Relaxed structures from a DFT study of O on C's site at the Si core of the 30° Shockley partial in SiC (F-43m)

They can include metastable forms and reference structures, such as a clean host or a free molecule. Learned potentials proposed many of the starting structures, and made any amorphous part.

The defect in the perfect supercell (C287OSi288, charge -2), relaxed in r2SCAN:
576
Lattice="16.0065 -15.0911 0 16.0065 15.0911 0 0 0 12.3218" pbc="T T T"
C 16.006 -13.205 -0.001
Si 17.786 -12.576 0
C 12.45 -10.691 -0.001
C 17.786 -10.69 0.001
Si 14.229 -10.061 0
Si 19.565 -10.061 0.001
C 8.893 -8.176 0
C 14.229 -8.175 0
C 19.564 -8.174 0.001
Si 10.673 -7.546 0
Si 16.008 -7.546 0.001
Si 21.342 -7.548 0.004
C 10.672 -5.66 0
C 16.008 -5.659 0.001
C 21.345 -5.659 0.002
Si 7.115 -5.031 0
Si 12.45 -5.031 0
Si 17.786 -5.031 0.002
Si 23.117 -5.034 0.005
C 7.114 -3.144 0
C 12.45 -3.144 0.001
C 17.788 -3.144 0.002
Si 3.558 -2.515 0
Si 8.893 -2.516 0
Si 14.229 -2.515 0.002
Si 19.564 -2.513 0.001
C 3.556 -0.629 0
C 8.893 -0.629 0.001
C 14.229 -0.629 0.002
C 19.564 -0.629 0.001
C 30.234 -0.629 0.001
Si 0.002 0.001 0.001
Si 5.335 -0.001 0
Si 10.672 0 0.001
Si 16.007 0 0.001
Si 21.339 0.001 0.002
Si 26.683 0.008 0.003
C 5.336 1.886 0.001
C 10.671 1.886 0.001
C 16.006 1.887 0.001
C 21.343 1.886 0
C 26.678 1.884 -0.001
Si 7.115 2.515 0.001
Si 12.45 2.514 0.002
Si 17.785 2.515 0.001
Si 23.121 2.516 -0.001
Si 28.458 2.514 0.001
C 7.114 4.402 0.001
C 12.449 4.402 0.002
C 17.786 4.401 0.001
C 23.122 4.4 -0.001
Si 8.892 5.027 0.003
Si 14.229 5.03 0.001
Si 19.564 5.03 0
Si 24.9 5.028 -0.001
C 8.892 6.918 0.003
C 14.228 6.917 0.001
C 19.563 6.917 0
Si 16.007 7.544 0.001
Si 21.342 7.544 0
C 10.672 9.444 0.002
C 16.006 9.432 0
C 21.342 9.431 0
Si 12.456 10.054 0.005
Si 17.786 10.06 -0.001
C 17.785 11.947 0
Si 24.838 -2.476 0.109
Si 15.118 -12.576 1.541
C 15.118 -10.69 1.54
C 20.453 -10.69 1.541
Si 11.561 -10.061 1.541
Si 16.896 -10.06 1.541
C 11.561 -8.175 1.54
C 16.897 -8.174 1.541
C 22.232 -8.175 1.542
Si 8.004 -7.546 1.54
Si 13.339 -7.546 1.54
Si 18.675 -7.545 1.541
C 8.004 -5.66 1.54
C 13.34 -5.659 1.541
C 18.676 -5.659 1.541
C 24.011 -5.658 1.541
Si 9.782 -5.031 1.54
Si 15.118 -5.03 1.542
Si 20.452 -5.032 1.544
Si 25.788 -5.034 1.547
C 4.446 -3.144 1.54
C 9.782 -3.144 1.541
C 15.118 -3.144 1.541
C 20.457 -3.145 1.54
C 25.795 -3.149 1.532
Si 6.224 -2.516 1.54
Si 11.561 -2.515 1.542
Si 16.896 -2.515 1.542
Si 22.231 -2.51 1.548
C 0.889 -0.629 1.54
C 6.225 -0.629 1.54
C 11.561 -0.629 1.541
C 16.897 -0.629 1.542
C 22.232 -0.629 1.539
C 27.567 -0.63 1.539
Si 2.668 0 1.54
Si 8.003 0 1.542
Si 13.339 0 1.541
Si 18.674 0.001 1.541
Si 24.005 -0.003 1.549
Si 29.348 0.004 1.541
C 2.668 1.886 1.54
C 8.003 1.886 1.541
C 13.339 1.887 1.542
C 18.675 1.886 1.541
C 24.013 1.882 1.537
C 29.346 1.886 1.54
Si 4.446 2.515 1.541
Si 9.781 2.515 1.541
Si 15.117 2.516 1.542
Si 20.452 2.515 1.541
Si 25.79 2.516 1.54
C 9.782 4.402 1.542
C 15.117 4.402 1.541
C 20.454 4.401 1.54
C 25.789 4.4 1.539
Si 6.225 5.03 1.541
Si 11.559 5.03 1.543
Si 16.896 5.03 1.541
Si 22.231 5.03 1.539
C 11.559 6.92 1.541
C 16.896 6.917 1.541
C 22.232 6.916 1.54
Si 8.001 7.542 1.546
Si 13.34 7.545 1.54
Si 18.674 7.546 1.541
C 13.338 9.433 1.54
C 18.674 9.432 1.54
Si 15.118 10.06 1.541
Si 20.453 10.061 1.54
C 15.112 11.947 1.538
Si 16.896 12.577 1.539
Si 27.57 -2.513 1.55
C 16.007 -13.205 3.08
Si 17.786 -12.576 3.081
C 12.451 -10.689 3.08
C 17.785 -10.69 3.081
Si 14.229 -10.061 3.081
Si 19.564 -10.062 3.082
C 8.893 -8.175 3.08
C 14.229 -8.174 3.081
C 19.564 -8.175 3.082
Si 10.672 -7.547 3.08
Si 16.008 -7.546 3.081
Si 21.343 -7.546 3.082
C 10.672 -5.66 3.081
C 16.008 -5.659 3.082
C 21.343 -5.66 3.082
Si 7.114 -5.032 3.08
Si 12.451 -5.03 3.081
Si 17.787 -5.03 3.081
Si 23.118 -5.034 3.086
C 7.114 -3.145 3.081
C 12.451 -3.144 3.081
C 17.787 -3.144 3.081
C 23.122 -3.146 3.081
C 28.455 -3.144 3.08
Si 3.556 -2.516 3.08
Si 8.893 -2.515 3.081
Si 14.229 -2.515 3.082
Si 19.564 -2.516 3.083
Si 24.894 -2.509 3.084
C 3.557 -0.629 3.08
C 8.893 -0.629 3.081
C 14.228 -0.628 3.082
C 19.565 -0.63 3.081
C 24.902 -0.629 3.08
C 30.234 -0.629 3.08
Si 0.001 0.001 3.08
Si 5.336 0 3.081
Si 10.671 -0.001 3.081
Si 16.007 0 3.082
Si 21.342 0.002 3.082
Si 26.679 0.001 3.084
C 5.335 1.886 3.081
C 10.671 1.887 3.082
C 16.007 1.886 3.082
C 21.343 1.886 3.08
C 26.679 1.886 3.08
Si 7.114 2.514 3.082
Si 12.45 2.516 3.082
Si 17.786 2.515 3.081
Si 23.12 2.513 3.081
Si 28.458 2.517 3.08
C 7.114 4.401 3.082
C 12.449 4.403 3.082
C 17.785 4.402 3.081
C 23.122 4.399 3.079
Si 8.893 5.03 3.082
Si 14.228 5.03 3.082
Si 19.564 5.029 3.081
Si 24.901 5.03 3.08
C 8.892 6.917 3.082
C 14.226 6.918 3.081
C 19.564 6.916 3.081
Si 10.669 7.543 3.084
Si 16.007 7.546 3.08
Si 21.343 7.545 3.08
C 10.67 9.433 3.081
C 16.005 9.432 3.081
C 21.342 9.431 3.08
Si 12.449 10.062 3.079
Si 17.785 10.06 3.081
C 17.783 11.947 3.08
Si 14.228 12.577 3.082
Si 15.118 -12.575 4.62
C 15.118 -10.689 4.621
C 20.453 -10.69 4.622
Si 11.561 -10.06 4.62
Si 16.896 -10.06 4.622
C 11.561 -8.174 4.621
C 16.897 -8.175 4.621
C 22.232 -8.175 4.622
Si 8.003 -7.546 4.62
Si 13.34 -7.545 4.622
Si 18.674 -7.546 4.622
C 8.004 -5.66 4.62
C 13.34 -5.659 4.621
C 18.676 -5.659 4.622
C 24.01 -5.66 4.622
Si 9.782 -5.03 4.622
Si 15.118 -5.03 4.622
Si 20.453 -5.03 4.622
Si 25.785 -5.033 4.624
C 4.445 -3.144 4.62
C 9.782 -3.144 4.621
C 15.119 -3.144 4.622
C 20.454 -3.145 4.622
C 25.79 -3.144 4.621
Si 6.224 -2.515 4.621
Si 11.56 -2.515 4.621
Si 16.897 -2.514 4.622
Si 22.229 -2.516 4.623
Si 27.568 -2.511 4.619
C 0.889 -0.629 4.62
C 6.225 -0.629 4.621
C 11.561 -0.629 4.622
C 16.897 -0.629 4.622
C 22.233 -0.63 4.622
C 27.568 -0.629 4.62
Si 2.668 0 4.62
Si 8.003 0 4.621
Si 13.339 0.001 4.623
Si 18.674 0 4.622
Si 24.01 0.004 4.62
Si 29.346 0.001 4.622
C 2.668 1.886 4.621
C 8.003 1.886 4.622
C 13.339 1.887 4.622
C 18.675 1.886 4.622
C 24.011 1.886 4.62
C 29.346 1.886 4.62
Si 4.446 2.515 4.621
Si 9.781 2.516 4.623
Si 15.117 2.516 4.622
Si 20.453 2.516 4.621
Si 25.789 2.515 4.621
C 9.781 4.402 4.622
C 15.117 4.402 4.622
C 20.453 4.401 4.621
C 25.79 4.401 4.62
Si 6.224 5.03 4.623
Si 11.56 5.031 4.621
Si 16.895 5.031 4.622
Si 22.232 5.029 4.621
C 11.56 6.918 4.622
C 16.895 6.917 4.621
C 22.232 6.916 4.62
Si 8.003 7.545 4.621
Si 13.338 7.546 4.623
Si 18.674 7.546 4.62
C 13.336 9.434 4.621
C 18.674 9.432 4.62
Si 15.116 10.062 4.62
Si 20.452 10.06 4.62
C 15.116 11.947 4.62
Si 16.895 12.576 4.621
C 16.007 -13.205 6.161
Si 17.786 -12.576 6.161
C 12.45 -10.689 6.161
C 17.786 -10.69 6.162
Si 14.23 -10.06 6.161
Si 19.565 -10.061 6.162
C 8.893 -8.175 6.161
C 14.229 -8.174 6.161
C 19.564 -8.175 6.162
Si 10.673 -7.545 6.161
Si 16.008 -7.546 6.162
Si 21.341 -7.548 6.163
C 10.672 -5.659 6.161
C 16.008 -5.659 6.162
C 21.343 -5.66 6.163
Si 7.115 -5.031 6.161
Si 12.451 -5.031 6.161
Si 17.786 -5.031 6.163
Si 23.12 -5.031 6.159
C 7.114 -3.144 6.161
C 12.45 -3.144 6.162
C 17.788 -3.144 6.163
C 23.121 -3.146 6.162
C 28.455 -3.143 6.161
Si 3.557 -2.516 6.161
Si 8.893 -2.516 6.161
Si 14.229 -2.515 6.162
Si 19.566 -2.514 6.161
Si 24.891 -2.512 6.158
C 3.556 -0.629 6.161
C 8.893 -0.629 6.162
C 14.229 -0.629 6.162
C 19.564 -0.629 6.162
C 24.902 -0.629 6.161
C 30.235 -0.628 6.161
Si 0.001 0 6.161
Si 5.335 -0.001 6.161
Si 10.672 0 6.162
Si 16.008 0 6.162
Si 21.34 0 6.161
Si 26.68 0.004 6.157
C 5.336 1.886 6.162
C 10.671 1.887 6.162
C 16.007 1.887 6.162
C 21.344 1.886 6.161
C 26.679 1.886 6.161
Si 7.115 2.515 6.162
Si 12.45 2.515 6.163
Si 17.786 2.515 6.162
Si 23.122 2.516 6.16
Si 28.457 2.515 6.16
C 7.114 4.401 6.162
C 12.449 4.404 6.163
C 17.786 4.401 6.161
C 23.121 4.401 6.161
Si 8.892 5.029 6.163
Si 14.229 5.031 6.162
Si 19.565 5.03 6.161
Si 24.9 5.029 6.161
C 8.892 6.917 6.163
C 14.227 6.918 6.162
C 19.563 6.917 6.161
Si 10.671 7.545 6.16
Si 16.006 7.545 6.162
Si 21.342 7.544 6.16
C 10.671 9.433 6.162
C 16.005 9.433 6.161
C 21.342 9.431 6.161
Si 12.448 10.06 6.163
Si 17.785 10.06 6.16
C 17.784 11.947 6.161
Si 14.229 12.579 6.159
Si 15.118 -12.576 7.702
C 15.118 -10.69 7.701
C 20.453 -10.689 7.702
Si 11.561 -10.061 7.702
Si 16.896 -10.06 7.701
C 11.561 -8.175 7.701
C 16.897 -8.174 7.702
C 22.232 -8.175 7.702
Si 8.004 -7.546 7.702
Si 13.339 -7.546 7.701
Si 18.675 -7.545 7.702
C 8.004 -5.66 7.701
C 13.34 -5.659 7.702
C 18.676 -5.659 7.703
C 24.011 -5.658 7.704
Si 9.782 -5.031 7.701
Si 15.118 -5.03 7.703
Si 20.453 -5.032 7.702
Si 25.788 -5.034 7.693
C 4.446 -3.144 7.701
C 9.782 -3.144 7.702
C 15.119 -3.144 7.702
C 20.458 -3.144 7.706
C 25.795 -3.149 7.71
Si 6.224 -2.516 7.701
Si 11.561 -2.515 7.703
Si 16.896 -2.515 7.703
Si 22.233 -2.51 7.694
Si 27.57 -2.514 7.696
C 0.889 -0.629 7.701
C 6.225 -0.629 7.701
C 11.561 -0.629 7.702
C 16.897 -0.629 7.703
C 22.232 -0.629 7.703
C 27.567 -0.63 7.702
Si 2.668 0 7.701
Si 8.003 0 7.703
Si 13.339 0 7.702
Si 18.674 0.001 7.702
Si 24.005 -0.001 7.695
Si 29.348 0.004 7.697
C 2.668 1.886 7.701
C 8.003 1.887 7.702
C 13.339 1.887 7.703
C 18.675 1.886 7.702
C 24.013 1.884 7.703
C 29.346 1.887 7.701
Si 4.446 2.515 7.702
Si 9.782 2.515 7.702
Si 15.117 2.516 7.703
Si 20.452 2.515 7.702
Si 25.79 2.517 7.698
C 9.782 4.402 7.703
C 15.117 4.402 7.702
C 20.454 4.401 7.701
C 25.789 4.401 7.701
Si 6.225 5.03 7.701
Si 11.559 5.03 7.704
Si 16.896 5.031 7.701
Si 22.231 5.03 7.7
C 11.558 6.922 7.704
C 16.896 6.917 7.701
C 22.232 6.916 7.701
Si 8.001 7.542 7.702
Si 13.34 7.545 7.701
Si 18.674 7.546 7.701
C 13.338 9.433 7.702
C 18.674 9.432 7.701
Si 15.118 10.06 7.703
Si 20.453 10.061 7.701
C 15.113 11.947 7.702
Si 16.896 12.577 7.7
Si 24.842 -2.469 9.133
C 16.007 -13.205 9.241
Si 17.786 -12.576 9.242
C 12.45 -10.69 9.241
C 17.785 -10.689 9.242
Si 14.229 -10.062 9.242
Si 19.564 -10.061 9.243
C 8.893 -8.175 9.241
C 14.229 -8.175 9.242
C 19.565 -8.174 9.243
Si 10.672 -7.547 9.241
Si 16.008 -7.546 9.243
Si 21.344 -7.546 9.241
C 10.672 -5.66 9.242
C 16.009 -5.659 9.243
C 21.344 -5.659 9.243
Si 7.114 -5.032 9.241
Si 12.451 -5.03 9.242
Si 17.787 -5.03 9.243
Si 23.115 -5.037 9.239
C 7.114 -3.144 9.242
C 12.451 -3.144 9.242
C 17.787 -3.144 9.243
C 28.444 -3.148 9.242
Si 3.557 -2.516 9.241
Si 8.893 -2.515 9.242
Si 14.229 -2.515 9.242
Si 19.563 -2.515 9.243
C 3.557 -0.629 9.242
C 8.893 -0.629 9.242
C 14.228 -0.628 9.243
C 19.565 -0.629 9.243
C 30.233 -0.628 9.24
Si 0.003 0.002 9.24
Si 5.336 0 9.242
Si 10.671 -0.001 9.242
Si 16.007 0 9.243
Si 21.341 0.003 9.241
Si 26.68 0.006 9.238
C 5.335 1.886 9.242
C 10.671 1.887 9.243
C 16.007 1.886 9.243
C 21.343 1.886 9.242
C 26.678 1.885 9.241
Si 7.114 2.514 9.243
Si 12.45 2.515 9.243
Si 17.786 2.515 9.242
Si 23.119 2.514 9.241
Si 28.459 2.517 9.239
C 7.114 4.402 9.243
C 12.45 4.402 9.243
C 17.785 4.402 9.242
C 23.122 4.4 9.241
Si 8.893 5.028 9.242
Si 14.229 5.03 9.243
Si 19.564 5.03 9.241
Si 24.901 5.03 9.241
C 8.892 6.918 9.242
C 14.228 6.918 9.242
C 19.564 6.916 9.241
Si 10.668 7.537 9.247
Si 16.008 7.545 9.241
Si 21.343 7.545 9.241
C 10.67 9.447 9.244
C 16.006 9.432 9.241
C 21.342 9.432 9.241
Si 12.458 10.057 9.238
Si 17.786 10.06 9.242
C 17.784 11.947 9.241
Si 14.235 12.579 9.245
C 23.13 -3.149 9.254
C 24.906 -0.632 9.252
Si 15.119 -12.575 10.78
C 15.118 -10.69 10.782
C 20.454 -10.689 10.783
Si 11.561 -10.061 10.78
Si 16.896 -10.061 10.782
C 11.561 -8.175 10.782
C 16.897 -8.175 10.782
C 22.234 -8.171 10.784
Si 8.003 -7.546 10.781
Si 13.339 -7.546 10.783
Si 18.675 -7.546 10.783
C 8.004 -5.66 10.781
C 13.34 -5.66 10.782
C 18.678 -5.659 10.783
C 24.011 -5.646 10.783
Si 25.787 -5.156 10.787
Si 9.782 -5.03 10.783
Si 15.118 -5.03 10.782
Si 20.456 -5.029 10.783
C 4.446 -3.144 10.781
C 9.782 -3.144 10.782
C 15.119 -3.144 10.783
C 20.456 -3.144 10.783
O 25.793 -3.146 10.783
Si 6.225 -2.515 10.782
Si 11.56 -2.515 10.782
Si 16.897 -2.514 10.783
Si 22.223 -2.514 10.784
Si 27.684 -2.472 10.778
C 0.888 -0.629 10.781
C 6.225 -0.629 10.782
C 11.561 -0.629 10.783
C 16.896 -0.629 10.783
C 22.234 -0.63 10.782
C 27.555 -0.634 10.782
Si 2.668 0.001 10.781
Si 8.003 0 10.782
Si 13.339 0.001 10.784
Si 18.673 0 10.783
Si 24.005 0.008 10.78
Si 29.354 -0.001 10.783
C 2.668 1.887 10.782
C 8.003 1.886 10.783
C 13.339 1.887 10.783
C 18.675 1.886 10.783
C 24.011 1.884 10.781
C 29.343 1.883 10.781
Si 4.446 2.515 10.782
Si 9.781 2.515 10.784
Si 15.117 2.515 10.782
Si 20.452 2.517 10.782
Si 25.789 2.513 10.782
C 9.782 4.403 10.783
C 15.118 4.402 10.783
C 20.453 4.401 10.781
C 25.789 4.399 10.781
Si 6.225 5.029 10.784
Si 11.561 5.028 10.782
Si 16.896 5.031 10.783
Si 22.231 5.03 10.782
C 11.562 6.918 10.783
C 16.895 6.917 10.782
C 22.232 6.916 10.781
Si 8.007 7.538 10.782
Si 13.341 7.543 10.784
Si 18.674 7.545 10.781
C 13.337 9.433 10.782
C 18.674 9.432 10.781
Si 15.121 10.06 10.78
Si 20.452 10.06 10.781
C 15.117 11.946 10.782
Si 16.898 12.576 10.782
C 23.127 -3.149 12.312
C 28.441 -3.148 12.32
C 24.907 -0.636 12.311
Si 10.671 7.538 12.32
Si 14.235 12.581 12.317
